Relaxed structures from a DFT study of the intrinsic stacking fault on (111) in a random zinc-blende Ga0.25Al0.75Sb alloy

They can include metastable forms and reference structures, such as a clean host or a free molecule. Learned potentials proposed many of the starting structures, and made any amorphous part.

The alloy (54 Al, 18 Ga and 72 Sb atoms), relaxed in r2SCAN:
144
Lattice="13.0839 -7.554 0 0 15.108 0 -2.1806 1.259 21.399" pbc="T T T"
Al 6.541 -1.265 0.445
Al 10.899 -1.257 0.449
Al -0.004 2.519 0.449
Al 4.359 2.521 0.442
Al 2.184 6.304 0.449
Al 8.726 2.52 0.45
Al 6.543 6.31 0.462
Al 10.904 6.299 0.456
Ga 0.01 10.072 0.464
Ga 4.36 10.065 0.466
Ga 8.718 10.066 0.463
Al 2.184 13.839 0.456
Sb 6.542 -1.262 3.13
Sb 10.906 -1.256 3.133
Sb 0.008 2.519 3.133
Sb 4.358 2.517 3.129
Sb 8.719 2.521 3.135
Sb 2.194 6.3 3.134
Sb 6.537 6.311 3.147
Sb 10.89 6.304 3.139
Sb 0.005 10.078 3.136
Sb 4.351 10.062 3.138
Sb 8.724 10.062 3.135
Sb 2.18 13.832 3.141
Al 10.909 -3.778 4.026
Al 4.36 -0.004 4.027
Al 8.721 0.001 4.026
Al 2.186 3.785 4.031
Al 6.534 3.784 4.029
Al 10.9 3.783 4.025
Al 0.01 7.556 4.028
Ga 4.358 7.558 4.037
Ga 8.715 7.556 4.031
Ga 2.181 11.318 4.029
Al 6.538 11.324 4.02
Al -0.002 15.105 4.028
Sb 10.92 -3.767 6.7
Sb 0.003 -0.001 6.698
Sb 4.36 -0.001 6.7
Sb 8.721 0.003 6.697
Sb 2.183 3.788 6.705
Sb 6.525 3.785 6.701
Sb 10.898 3.776 6.698
Sb 0.006 7.552 6.703
Sb 4.353 7.552 6.696
Sb 8.724 7.557 6.691
Sb 2.18 11.312 6.691
Sb 6.546 11.327 6.694
Al 10.907 -6.29 7.584
Al 8.729 -2.517 7.585
Al 2.181 1.264 7.591
Al 6.54 1.264 7.592
Al 10.903 1.258 7.593
Ga 0.014 5.045 7.591
Ga 4.352 5.047 7.59
Al 8.712 5.037 7.588
Ga 2.181 8.8 7.584
Al 6.54 8.807 7.585
Al 0.001 12.583 7.583
Al 4.36 12.582 7.581
Sb 2.182 8.805 10.248
Sb 10.905 -6.296 10.257
Sb 8.725 -2.522 10.256
Sb 2.185 1.259 10.261
Sb 6.549 1.262 10.264
Sb 10.892 1.264 10.264
Sb 0.012 5.045 10.251
Sb 4.363 5.047 10.251
Sb 8.712 5.035 10.264
Sb 6.55 8.798 10.26
Sb 0.002 12.585 10.256
Sb 4.364 12.581 10.255
Al 6.544 -1.262 11.15
Al 10.905 -1.259 11.148
Al 0.001 2.525 11.144
Al 4.365 2.525 11.146
Ga 8.718 2.524 11.147
Ga 2.189 6.299 11.136
Ga 6.535 6.29 11.149
Al 10.901 6.291 11.149
Al -0.001 10.065 11.145
Al 4.367 10.058 11.147
Al 2.184 13.846 11.147
Al 8.725 -5.038 11.154
Sb 8.723 -5.024 13.828
Sb 2.179 -1.258 13.819
Sb 6.536 -1.271 13.823
Sb 10.904 -1.267 13.821
Sb -0.013 2.529 13.818
Sb 4.355 2.519 13.818
Sb 8.719 2.517 13.807
Sb 2.19 6.303 13.803
Sb 6.533 6.3 13.811
Sb 10.901 6.299 13.82
Sb 0.002 10.069 13.818
Sb 4.369 10.067 13.822
Ga 10.9 -3.772 14.713
Al -0.001 0.008 14.711
Al 4.36 0 14.714
Al 8.718 -0.005 14.706
Al 2.174 3.784 14.706
Al 6.538 3.777 14.703
Al 10.901 3.776 14.702
Al 0.004 7.547 14.706
Ga 4.362 7.555 14.696
Al 8.716 7.56 14.708
Al 2.185 11.329 14.71
Ga 6.542 11.326 14.707
Sb 6.541 -3.776 17.368
Sb 10.906 -3.77 17.373
Sb 0.012 0.002 17.383
Sb 4.359 0.008 17.387
Sb 8.712 0.008 17.379
Sb 2.173 3.776 17.381
Sb 6.543 3.771 17.378
Sb 10.908 3.776 17.375
Sb 0 7.543 17.38
Sb 4.363 7.548 17.361
Sb 8.725 7.55 17.379
Sb 2.183 11.329 17.38
Al 10.911 -6.291 18.271
Al 4.362 -2.518 18.28
Al 8.718 -2.513 18.268
Ga 2.182 1.265 18.271
Ga 6.536 1.261 18.27
Al 10.901 1.258 18.276
Ga -0.001 5.031 18.265
Al 4.359 5.032 18.272
Al 8.727 5.028 18.278
Al 2.184 8.808 18.27
Al 6.541 8.814 18.265
Al 0.005 12.587 18.279
Sb 2.179 1.257 20.944
Sb 6.539 1.26 20.943
Sb -0.006 5.042 20.94
Sb 10.907 -6.297 20.955
Sb 8.709 -2.523 20.955
Sb 10.902 1.269 20.959
Sb 4.364 5.048 20.955
Sb 8.737 5.033 20.962
Sb 2.184 8.822 20.955
Sb 6.543 8.821 20.953
Sb 0.006 12.576 20.965
Sb 4.359 12.574 20.966

The alloy (54 Al, 18 Ga and 72 Sb atoms), relaxed in r2SCAN:
144
Lattice="13.0839 -7.554 0 0 15.108 0 0 -2.518 21.3989" pbc="T T T"
Al 2.18 -1.258 0.449
Al 6.541 -1.256 0.441
Al 10.905 -1.258 0.448
Al 4.363 2.531 0.445
Al 8.722 -5.045 0.455
Al 13.08 -5.033 0.451
Al 8.723 2.533 0.456
Ga 2.19 6.291 0.455
Ga 6.54 6.291 0.469
Ga 10.898 6.292 0.461
Al 0.003 10.074 0.46
Al 4.364 10.059 0.461
Sb 8.723 -5.042 3.137
Sb 2.191 -1.259 3.133
Sb 6.541 -1.26 3.129
Sb 10.897 -1.255 3.133
Sb 0.005 2.521 3.134
Sb 4.373 2.525 3.131
Sb 8.717 2.533 3.143
Sb 13.071 2.526 3.141
Sb 2.184 6.3 3.13
Sb 6.532 6.286 3.14
Sb 10.906 6.286 3.134
Sb 4.36 10.053 3.145
Al 6.54 -3.782 4.028
Al 10.904 -3.776 4.026
Al 0.008 -0.002 4.025
Al 4.368 0.009 4.03
Al 8.715 0.009 4.03
Al 13.08 0.004 4.024
Al 2.192 3.78 4.029
Ga 6.539 3.78 4.035
Ga 10.895 3.779 4.028
Ga 4.359 7.538 4.029
Al 8.72 7.544 4.025
Al 2.179 11.328 4.029
Sb 6.541 -3.778 6.7
Sb 10.903 -3.774 6.697
Sb 0.017 0.01 6.699
Sb 4.364 0.011 6.705
Sb 8.705 0.007 6.702
Sb 13.079 -0.003 6.697
Sb 2.187 3.776 6.704
Sb 6.534 3.775 6.695
Sb 10.904 3.78 6.689
Sb 4.36 7.534 6.691
Sb 8.727 7.549 6.697
Sb 2.184 11.33 6.699
Al 10.91 -6.294 7.585
Al 4.362 -2.512 7.591
Al 8.721 -2.513 7.592
Ga 2.195 1.269 7.59
Ga 6.533 1.271 7.59
Al 10.893 1.26 7.586
Al 0 5.035 7.594
Ga 4.362 5.023 7.585
Al 8.721 5.029 7.586
Al 2.181 8.806 7.583
Al 6.54 8.805 7.581
Al 0.003 12.595 7.584
Sb 4.361 5.031 10.249
Sb 10.904 -6.295 10.256
Sb 4.363 -2.515 10.261
Sb 8.728 -2.512 10.264
Sb 13.071 -2.51 10.265
Sb 2.191 1.272 10.251
Sb 6.542 1.273 10.251
Sb 10.891 1.261 10.263
Sb 8.728 5.024 10.261
Sb 2.181 8.811 10.256
Sb 6.542 8.808 10.255
Sb -0.001 12.592 10.257
Al 2.18 -1.25 11.143
Ga 10.897 -1.25 11.146
Al 6.544 -1.249 11.146
Al 0.001 2.52 11.148
Ga 4.369 2.523 11.135
Ga 8.714 2.515 11.148
Al 13.08 2.517 11.149
Al 2.178 6.291 11.146
Al 6.547 6.284 11.147
Al 4.363 10.071 11.148
Al 8.724 -5.037 11.15
Al 10.904 6.296 11.154
Sb 8.719 -5.052 13.824
Sb 2.17 -1.251 13.817
Sb 6.537 -1.26 13.817
Sb 10.901 -1.263 13.806
Sb 0.002 2.507 13.822
Sb 4.372 2.522 13.802
Sb 8.715 2.52 13.811
Sb 2.185 6.288 13.819
Sb 6.552 6.287 13.822
Sb 10.906 6.304 13.828
Sb -0.001 10.072 13.821
Sb 4.361 10.069 13.821
Al 6.542 -3.778 14.712
Al 10.9 -3.784 14.705
Ga -0.001 0.002 14.714
Al 4.356 0.005 14.706
Al 8.719 -0.003 14.703
Al 2.186 3.767 14.706
Ga 6.544 3.776 14.694
Al 10.898 3.781 14.706
Al -0.001 7.55 14.703
Al 4.367 7.548 14.712
Ga 8.725 7.545 14.71
Al 2.181 11.337 14.71
Sb 6.539 -3.765 17.385
Sb 10.892 -3.766 17.379
Sb 0.005 0.007 17.374
Sb 4.352 0.002 17.381
Sb 8.723 -0.005 17.378
Sb 2.181 3.766 17.379
Sb 6.543 3.772 17.36
Sb 10.905 3.776 17.378
Sb 4.363 7.548 17.382
Sb 0.003 7.552 17.377
Sb 8.722 7.552 17.371
Sb 2.191 11.336 17.382
Al 10.901 -6.289 18.264
Ga 4.362 -2.508 18.269
Ga 8.716 -2.513 18.271
Ga 2.179 1.257 18.271
Al 6.54 1.258 18.271
Al 10.904 1.256 18.277
Al 0 5.032 18.277
Al 4.364 5.023 18.273
Al 8.72 5.03 18.27
Al 2.185 8.814 18.275
Al 6.542 8.816 18.273
Al 0.004 12.594 18.273
Sb 10.898 -6.297 20.949
Sb 4.358 -2.509 20.942
Sb 8.725 -2.507 20.945
Sb 2.176 1.266 20.946
Sb 6.544 1.273 20.955
Sb 10.908 1.267 20.96
Sb 0.013 5.033 20.961
Sb 4.368 5.021 20.961
Sb 8.717 5.022 20.961
Sb 13.072 5.034 20.958
Sb 2.187 8.809 20.958
Sb 6.542 8.806 20.955

The alloy (54 Al, 18 Ga and 72 Sb atoms), relaxed in r2SCAN:
144
Lattice="13.0839 -7.554 0 0 15.108 0 2.1806 1.259 21.3991" pbc="T T T"
Al 10.9 -1.267 0.45
Al 4.357 2.519 0.444
Al 8.722 2.52 0.448
Al 2.179 6.296 0.449
Ga 13.08 -5.037 0.458
Al 6.544 -1.268 0.45
Al 13.089 2.519 0.456
Al 6.546 6.307 0.457
Al 10.903 6.311 0.458
Ga 4.372 10.07 0.462
Ga 8.72 10.065 0.466
Al 2.184 13.853 0.452
Sb 13.086 -5.044 3.132
Sb 6.539 -1.275 3.138
Sb 10.901 -1.263 3.133
Sb 4.368 2.518 3.13
Sb 8.722 2.515 3.133
Sb 13.082 2.521 3.138
Sb 2.185 6.296 3.133
Sb 6.557 6.302 3.139
Sb 10.899 6.311 3.144
Sb 4.366 10.077 3.134
Sb 8.712 10.062 3.138
Sb 2.169 13.859 3.136
Al 10.9 -3.786 4.022
Al 4.359 -0.002 4.027
Al 8.719 -0.006 4.029
Al 13.084 -0.001 4.025
Al 2.187 3.774 4.026
Al 6.547 3.783 4.031
Al 10.897 3.786 4.03
Al 4.372 7.556 4.029
Ga 8.722 7.559 4.039
Ga 13.077 7.558 4.027
Al 2.18 11.338 4.025
Ga 6.542 11.319 4.027
Sb 10.908 -3.782 6.695
Sb 4.365 -0.001 6.698
Sb 8.721 -0.002 6.701
Sb 13.083 0.003 6.696
Sb 2.198 3.787 6.7
Sb 6.544 3.787 6.705
Sb 10.886 3.786 6.702
Sb 4.367 7.553 6.704
Sb 8.715 7.552 6.698
Sb 13.086 7.557 6.688
Sb 2.176 11.33 6.698
Sb 6.542 11.312 6.69
Al 8.721 -2.527 7.582
Al 13.09 -2.517 7.585
Al 2.184 1.264 7.583
Al 6.542 1.264 7.591
Al 10.901 1.264 7.591
Ga 4.375 5.045 7.591
Ga 8.713 5.047 7.59
Al 13.073 5.038 7.587
Al 2.18 8.812 7.593
Ga 6.542 8.801 7.584
Al 10.902 8.806 7.586
Al 4.362 12.583 7.583
Sb 6.54 8.805 10.248
Sb 8.722 -2.527 10.255
Sb 13.083 -2.522 10.256
Sb 2.178 1.257 10.257
Sb 6.542 1.259 10.261
Sb 10.907 1.262 10.264
Sb 4.37 5.046 10.252
Sb 8.72 5.047 10.251
Sb 13.07 5.035 10.264
Sb 2.166 8.818 10.264
Sb 10.907 8.798 10.261
Sb 4.36 12.585 10.256
Al 6.542 -1.263 11.148
Al 10.903 -1.262 11.149
Al 4.359 2.524 11.144
Al 8.724 2.525 11.146
Ga 13.076 2.524 11.147
Al 2.18 6.295 11.148
Ga 6.548 6.299 11.135
Ga 10.894 6.29 11.149
Al 4.357 10.065 11.146
Al 8.726 10.058 11.147
Al 2.176 13.845 11.149
Al 13.083 -5.038 11.154
Sb 13.088 -5.024 13.828
Sb 6.544 -1.258 13.82
Sb 10.901 -1.271 13.822
Sb 4.352 2.529 13.817
Sb 8.72 2.52 13.818
Sb 13.084 2.516 13.808
Sb 2.185 6.288 13.821
Sb 6.555 6.303 13.803
Sb 10.898 6.3 13.811
Sb 4.367 10.068 13.819
Sb 8.735 10.067 13.822
Sb 2.182 13.853 13.82
Ga 10.907 -3.781 14.707
Al 4.363 0.008 14.711
Al 8.724 0.001 14.713
Al 13.081 -0.006 14.707
Ga 2.18 3.782 14.712
Al 6.538 3.784 14.706
Al 10.902 3.777 14.703
Al 4.369 7.546 14.708
Ga 8.727 7.555 14.696
Al 13.081 7.56 14.707
Al 2.182 11.33 14.703
Al 6.549 11.329 14.71
Sb 10.902 -3.775 17.367
Sb 4.371 0.004 17.383
Sb 8.718 0.008 17.386
Sb 13.071 0.005 17.381
Sb 2.183 3.785 17.373
Sb 6.531 3.776 17.382
Sb 10.903 3.769 17.378
Sb 4.362 7.54 17.381
Sb 8.723 7.548 17.361
Sb 13.087 7.552 17.378
Sb 2.185 11.329 17.377
Sb 6.544 11.328 17.38
Al 8.723 -2.518 18.277
Al 13.08 -2.517 18.273
Al 2.187 1.267 18.272
Ga 6.543 1.266 18.272
Ga 10.895 1.26 18.271
Ga 4.356 5.028 18.272
Al 8.719 5.031 18.269
Al 13.085 5.031 18.275
Al 2.178 8.808 18.273
Al 6.544 8.807 18.272
Al 10.902 8.815 18.264
Al 4.367 12.59 18.278
Sb 6.546 1.258 20.945
Sb 10.902 1.257 20.944
Sb 4.347 5.032 20.947
Sb 8.729 -2.533 20.963
Sb 13.078 -2.534 20.962
Sb 2.183 1.269 20.957
Sb 8.72 5.046 20.951
Sb 13.088 5.045 20.958
Sb 2.177 8.812 20.954
Sb 6.543 8.82 20.957
Sb 10.903 8.824 20.952
Sb 4.375 12.586 20.961

The alloy (54 Al, 18 Ga and 72 Sb atoms), relaxed in r2SCAN:
144
Lattice="13.0839 -7.554 0 0 15.108 0 0 -2.518 21.399" pbc="T T T"
Ga 10.895 -6.295 0.434
Al 4.362 -2.523 0.434
Al 8.723 -2.523 0.433
Al 2.176 1.262 0.429
Al 6.541 1.263 0.429
Al 10.908 1.262 0.436
Al 0.003 5.034 0.433
Al 4.362 5.041 0.44
Al 8.723 5.039 0.445
Al 13.079 5.034 0.443
Ga 2.192 8.81 0.44
Ga 6.54 8.812 0.443
Sb 10.899 -6.298 3.108
Sb 4.361 -2.508 3.117
Sb 8.72 -2.509 3.116
Sb 2.181 1.262 3.114
Sb 6.539 1.274 3.117
Sb 10.905 1.267 3.121
Sb 0.005 5.035 3.117
Sb 4.371 5.037 3.126
Sb 8.721 5.022 3.129
Sb 13.073 5.028 3.125
Sb 2.196 8.804 3.114
Sb 6.534 8.807 3.116
Al 6.539 -3.778 4.013
Al 10.902 -3.777 4.009
Al -0.001 0 4.015
Al 4.363 0.013 4.022
Al 8.717 0.014 4.02
Al 2.187 3.778 4.026
Ga 6.542 3.779 4.027
Ga 10.898 3.774 4.022
Ga 4.367 7.546 4.016
Al 8.719 7.546 4.012
Al 0.005 7.556 4.013
Al 2.183 11.326 4.012
Sb 6.54 -3.779 6.698
Sb 10.902 -3.774 6.693
Sb 0.018 0.012 6.701
Sb 4.362 0.013 6.708
Sb 8.702 0.011 6.704
Sb 13.079 -0.002 6.698
Sb 2.186 3.773 6.71
Sb 6.533 3.772 6.698
Sb 10.905 3.777 6.693
Sb 4.362 7.535 6.691
Sb 8.727 7.551 6.697
Sb 2.186 11.327 6.695
Al 10.91 -6.293 7.588
Al 4.361 -2.512 7.592
Al 8.72 -2.513 7.591
Al 13.082 -2.52 7.595
Ga 2.193 1.268 7.603
Ga 6.531 1.271 7.6
Al 10.892 1.258 7.593
Ga 4.362 5.023 7.59
Al 8.721 5.029 7.587
Al 2.182 8.805 7.586
Al 6.541 8.805 7.586
Al 0.006 12.594 7.583
Sb 10.904 -6.297 10.259
Sb 4.363 -2.518 10.262
Sb 8.728 -2.514 10.264
Sb 13.07 -2.512 10.267
Sb 2.191 1.269 10.261
Sb 6.541 1.27 10.259
Sb 10.891 1.258 10.268
Sb 4.362 5.029 10.253
Sb 8.729 5.022 10.262
Sb 2.181 8.809 10.259
Sb 6.543 8.806 10.259
Sb 0 12.589 10.257
Al 2.18 -1.254 11.148
Al 6.544 -1.253 11.149
Ga 4.369 2.523 11.142
Al 2.177 6.289 11.147
Al 8.724 -5.038 11.153
Ga 10.896 -1.253 11.15
Al -0.001 2.52 11.153
Ga 8.715 2.515 11.153
Al 13.081 2.516 11.152
Al 6.548 6.282 11.15
Al 10.905 6.294 11.155
Al 4.363 10.07 11.151
Sb 8.72 -5.046 13.826
Sb 6.537 -1.258 13.821
Sb 10.901 -1.26 13.81
Sb 2.17 -1.248 13.821
Sb 0.003 2.512 13.826
Sb 4.373 2.527 13.809
Sb 8.715 2.524 13.815
Sb 13.082 2.524 13.823
Sb 2.185 6.293 13.82
Sb 6.552 6.292 13.824
Sb 10.906 6.308 13.829
Sb 4.361 10.075 13.823
Al 6.542 -3.777 14.717
Al 10.9 -3.782 14.712
Ga -0.001 0.005 14.715
Al 4.356 0.007 14.709
Al 8.719 0 14.705
Al 2.187 3.772 14.711
Ga 6.545 3.781 14.701
Al 10.897 3.785 14.71
Ga 8.725 7.55 14.709
Al -0.001 7.554 14.703
Al 4.366 7.553 14.712
Al 2.18 11.339 14.717
Sb 6.539 -3.769 17.391
Sb 10.894 -3.77 17.387
Sb 0.007 0.005 17.375
Sb 4.353 -0.004 17.383
Sb 8.721 -0.011 17.379
Sb 2.183 3.763 17.384
Sb 6.543 3.77 17.368
Sb 10.903 3.774 17.382
Sb 0.003 7.55 17.377
Sb 4.362 7.551 17.381
Sb 8.723 7.553 17.369
Sb 2.19 11.333 17.39
Al 10.903 -6.294 18.265
Ga 4.362 -2.513 18.271
Ga 8.716 -2.518 18.272
Ga 2.181 1.252 18.267
Al 6.539 1.252 18.267
Al 10.902 1.252 18.27
Al 0.002 5.033 18.275
Al 4.364 5.031 18.27
Al 8.72 5.037 18.266
Al 2.183 8.81 18.276
Al 6.543 8.812 18.272
Al 0.003 12.594 18.271
Sb 10.904 -6.304 20.939
Sb 4.359 -2.519 20.931
Sb 8.726 -2.519 20.933
Sb 2.183 1.262 20.93
Sb 6.542 1.267 20.939
Sb 10.901 1.262 20.941
Sb 0.013 5.04 20.946
Sb 4.368 5.043 20.946
Sb 8.716 5.043 20.945
Sb 13.072 5.038 20.944
Sb 2.178 8.804 20.948
Sb 6.543 8.8 20.944

The alloy (54 Al, 18 Ga and 72 Sb atoms), relaxed in r2SCAN:
144
Lattice="13.0839 -7.554 0 0 15.108 0 2.1806 1.259 21.3991" pbc="T T T"
Al 8.72 -2.527 0.437
Al 13.085 -2.522 0.433
Al 2.172 1.259 0.433
Al 6.541 1.26 0.428
Al 10.906 1.26 0.434
Al 4.359 5.04 0.434
Al 8.722 5.046 0.441
Al 13.081 5.038 0.441
Ga 2.189 8.812 0.434
Ga 6.547 8.815 0.445
Ga 10.894 8.809 0.441
Al 4.365 12.581 0.437
Sb 8.714 -2.523 3.122
Sb 13.082 -2.523 3.117
Sb 2.171 1.253 3.12
Sb 6.54 1.266 3.115
Sb 10.899 1.264 3.118
Sb 4.359 5.035 3.117
Sb 13.086 5.044 3.123
Sb 8.72 5.051 3.124
Sb 2.185 8.815 3.108
Sb 6.554 8.816 3.119
Sb 10.901 8.801 3.117
Sb 4.377 12.582 3.122
Al 10.899 -3.785 4.015
Al 4.361 -0.003 4.015
Al 8.718 0 4.018
Al 13.085 0.001 4.007
Al 2.18 3.775 4.023
Al 6.542 3.787 4.023
Al 10.9 3.789 4.022
Al 4.368 7.556 4.015
Ga 8.724 7.559 4.019
Ga 13.077 7.553 4.013
Al 2.187 11.333 4.015
Ga 6.548 11.32 4.021
Sb 10.908 -3.782 6.698
Sb 4.365 -0.001 6.697
Sb 8.72 -0.001 6.701
Sb 13.085 0.004 6.692
Sb 2.2 3.789 6.707
Sb 6.543 3.79 6.709
Sb 10.884 3.787 6.705
Sb 4.369 7.551 6.703
Sb 8.715 7.55 6.693
Sb 13.084 7.555 6.687
Sb 2.176 11.328 6.699
Sb 6.542 11.31 6.695
Al 8.721 -2.526 7.587
Al 13.09 -2.515 7.588
Al 2.183 1.263 7.585
Al 6.541 1.265 7.594
Al 10.902 1.264 7.592
Ga 4.376 5.047 7.602
Ga 8.712 5.049 7.597
Al 13.074 5.037 7.591
Al 2.182 8.811 7.595
Ga 6.544 8.799 7.59
Al 10.901 8.806 7.588
Al 4.362 12.583 7.586
Sb 8.724 -2.525 10.26
Sb 13.085 -2.519 10.259
Sb 2.18 1.258 10.258
Sb 6.544 1.26 10.264
Sb 10.909 1.263 10.265
Sb 4.372 5.047 10.26
Sb 8.722 5.048 10.257
Sb 13.072 5.036 10.267
Sb 2.168 8.819 10.266
Sb 6.542 8.805 10.252
Sb 10.91 8.799 10.263
Sb 4.362 12.587 10.259
Al 4.36 2.524 11.148
Al 8.725 2.525 11.149
Ga 13.078 2.524 11.149
Ga 6.55 6.3 11.143
Al 4.358 10.066 11.147
Al 8.728 10.059 11.149
Al 13.085 -5.036 11.155
Al 6.543 -1.261 11.152
Al 10.905 -1.261 11.154
Al 2.18 6.297 11.153
Ga 10.895 6.291 11.153
Al 2.177 13.846 11.153
Sb 13.085 -5.026 13.829
Sb 6.539 -1.26 13.824
Sb 10.898 -1.271 13.827
Sb 4.348 2.526 13.821
Sb 8.716 2.516 13.82
Sb 13.08 2.513 13.809
Sb 2.182 6.286 13.826
Sb 6.552 6.301 13.809
Sb 10.893 6.298 13.815
Sb 4.363 10.066 13.82
Sb 8.731 10.065 13.823
Sb 2.177 13.851 13.824
Ga 10.905 -3.783 14.708
Al 4.359 0.006 14.716
Al 8.721 -0.002 14.717
Al 13.08 -0.007 14.712
Ga 2.178 3.78 14.715
Al 6.535 3.781 14.709
Al 10.899 3.774 14.705
Al 4.367 7.546 14.711
Ga 8.724 7.555 14.702
Al 13.077 7.56 14.709
Al 2.178 11.328 14.703
Al 6.546 11.327 14.711
Sb 10.906 -3.773 17.368
Sb 4.372 0.006 17.39
Sb 8.721 0.012 17.392
Sb 13.076 0.009 17.387
Sb 2.188 3.786 17.375
Sb 6.535 3.776 17.384
Sb 10.904 3.769 17.38
Sb 4.367 7.543 17.385
Sb 8.726 7.55 17.368
Sb 13.086 7.553 17.381
Sb 2.185 11.33 17.377
Sb 6.544 11.331 17.381
Al 8.725 -2.517 18.271
Al 13.084 -2.515 18.267
Al 2.184 1.266 18.27
Ga 6.544 1.267 18.274
Ga 10.898 1.261 18.272
Ga 4.363 5.031 18.266
Al 8.722 5.032 18.268
Al 13.085 5.031 18.271
Al 2.185 8.812 18.274
Al 6.547 8.811 18.272
Al 10.903 8.818 18.264
Al 4.365 12.59 18.274
Sb 8.724 -2.53 20.943
Sb 13.083 -2.53 20.943
Sb 2.167 1.263 20.943
Sb 6.537 1.256 20.935
Sb 10.906 1.254 20.933
Sb 4.362 5.036 20.929
Sb 8.724 5.043 20.938
Sb 13.082 5.039 20.942
Sb 2.192 8.815 20.945
Sb 6.551 8.822 20.947
Sb 10.898 8.823 20.942
Sb 4.36 12.583 20.946

The alloy (54 Al, 18 Ga and 72 Sb atoms), relaxed in r2SCAN:
144
Lattice="13.0839 -7.554 0 0 15.108 0 -2.1806 1.259 21.3989" pbc="T T T"
Al 8.724 -2.526 0.433
Al 2.176 1.262 0.43
Al 6.542 1.26 0.427
Al 10.909 1.259 0.434
Al 0.003 5.033 0.432
Al 4.359 5.043 0.436
Al 8.723 5.045 0.442
Ga 2.193 8.814 0.442
Ga 6.543 8.809 0.446
Ga 10.893 8.811 0.438
Al 0.001 12.586 0.443
Al 4.36 12.581 0.437
Sb 8.72 -2.518 3.117
Sb 2.18 1.268 3.116
Sb 6.539 1.265 3.114
Sb 10.906 1.26 3.118
Sb 0.001 5.035 3.116
Sb 4.357 5.049 3.121
Sb 8.726 5.044 3.124
Sb 2.194 8.815 3.117
Sb 6.541 8.803 3.119
Sb 10.893 8.806 3.113
Sb 0.014 12.579 3.126
Sb 4.354 12.585 3.122
Al 10.903 -3.779 4.016
Al 4.357 0 4.017
Al 8.721 0.003 4.014
Al 2.181 3.787 4.026
Al 6.537 3.789 4.02
Al 10.907 3.779 4.022
Al 0.008 7.555 4.018
Ga 4.364 7.558 4.017
Ga 8.718 7.554 4.011
Ga 2.188 11.319 4.021
Al 6.539 11.325 4.016
Al 0 15.103 4.011
Sb 6.547 -3.781 6.699
Sb 10.922 -3.766 6.702
Sb 0.002 -0.002 6.694
Sb 4.358 0 6.7
Sb 8.721 0.005 6.696
Sb 2.181 3.789 6.711
Sb 6.522 3.788 6.704
Sb 10.897 3.775 6.704
Sb 0.008 7.551 6.705
Sb 4.354 7.55 6.692
Sb 8.724 7.556 6.685
Sb 2.182 11.309 6.695
Al 10.906 -6.291 7.584
Al 8.729 -2.516 7.588
Al 2.178 1.265 7.594
Al 6.538 1.265 7.593
Al 10.904 1.256 7.596
Ga 0.013 5.046 7.601
Ga 4.35 5.05 7.598
Al 8.71 5.038 7.592
Ga 2.183 8.798 7.59
Al 6.541 8.806 7.587
Al 0.001 12.583 7.585
Al 4.36 12.583 7.587
Sb 8.724 -2.52 10.259
Sb 2.182 1.26 10.264
Sb 6.547 1.264 10.266
Sb 10.89 1.265 10.267
Sb 0.01 5.047 10.26
Sb 4.361 5.048 10.258
Sb 8.709 5.036 10.268
Sb 2.181 8.805 10.253
Sb 6.548 8.798 10.261
Sb 10.902 8.812 10.257
Sb 0 12.587 10.258
Sb 4.362 12.583 10.26
Al -0.001 2.524 11.147
Al 4.363 2.525 11.149
Ga 8.716 2.525 11.149
Ga 2.189 6.299 11.142
Al -0.003 10.066 11.147
Al 4.367 10.059 11.149
Al 8.724 -5.037 11.155
Al 6.543 -1.261 11.153
Al 10.903 -1.257 11.153
Ga 6.534 6.291 11.154
Al 10.9 6.292 11.152
Al 2.182 13.847 11.152
Sb 8.727 -5.026 13.829
Sb 2.181 -1.259 13.824
Sb 6.541 -1.272 13.826
Sb 10.908 -1.269 13.826
Sb -0.009 2.526 13.821
Sb 4.359 2.516 13.821
Sb 8.722 2.514 13.809
Sb 2.194 6.301 13.809
Sb 6.536 6.298 13.816
Sb 10.903 6.297 13.824
Sb 0.006 10.066 13.82
Sb 4.373 10.065 13.823
Ga 10.903 -3.775 14.715
Al 0 0.006 14.717
Al 4.363 -0.002 14.717
Al 8.721 -0.007 14.712
Al 2.177 3.781 14.709
Al 6.54 3.775 14.705
Al 10.904 3.774 14.703
Al 0.008 7.546 14.71
Ga 4.365 7.555 14.702
Al 8.718 7.56 14.71
Al 2.188 11.327 14.711
Ga 6.546 11.325 14.708
Sb 6.54 -3.773 17.368
Sb 10.908 -3.769 17.375
Sb 0.007 0.006 17.391
Sb 4.356 0.011 17.392
Sb 8.712 0.01 17.387
Sb 2.171 3.776 17.384
Sb 6.539 3.769 17.38
Sb 10.903 3.776 17.376
Sb 0.001 7.543 17.384
Sb 4.36 7.55 17.368
Sb 8.721 7.554 17.382
Sb 2.18 11.331 17.38
Al 10.904 -6.288 18.273
Al 4.36 -2.517 18.273
Al 8.721 -2.515 18.265
Ga 2.18 1.266 18.272
Ga 6.535 1.261 18.271
Al 10.905 1.258 18.275
Ga -0.001 5.031 18.265
Al 4.357 5.032 18.269
Al 8.721 5.032 18.271
Al 2.182 8.811 18.27
Al 6.538 8.818 18.264
Al 0.001 12.589 18.273
Sb 8.724 -2.528 20.939
Sb 2.178 1.255 20.933
Sb 6.546 1.256 20.932
Sb 10.919 1.263 20.946
Sb 0.002 5.037 20.927
Sb 4.362 5.044 20.94
Sb 8.722 5.038 20.942
Sb 2.188 8.822 20.946
Sb 6.536 8.823 20.942
Sb 10.891 8.815 20.946
Sb -0.001 12.58 20.944
Sb 4.362 12.576 20.947
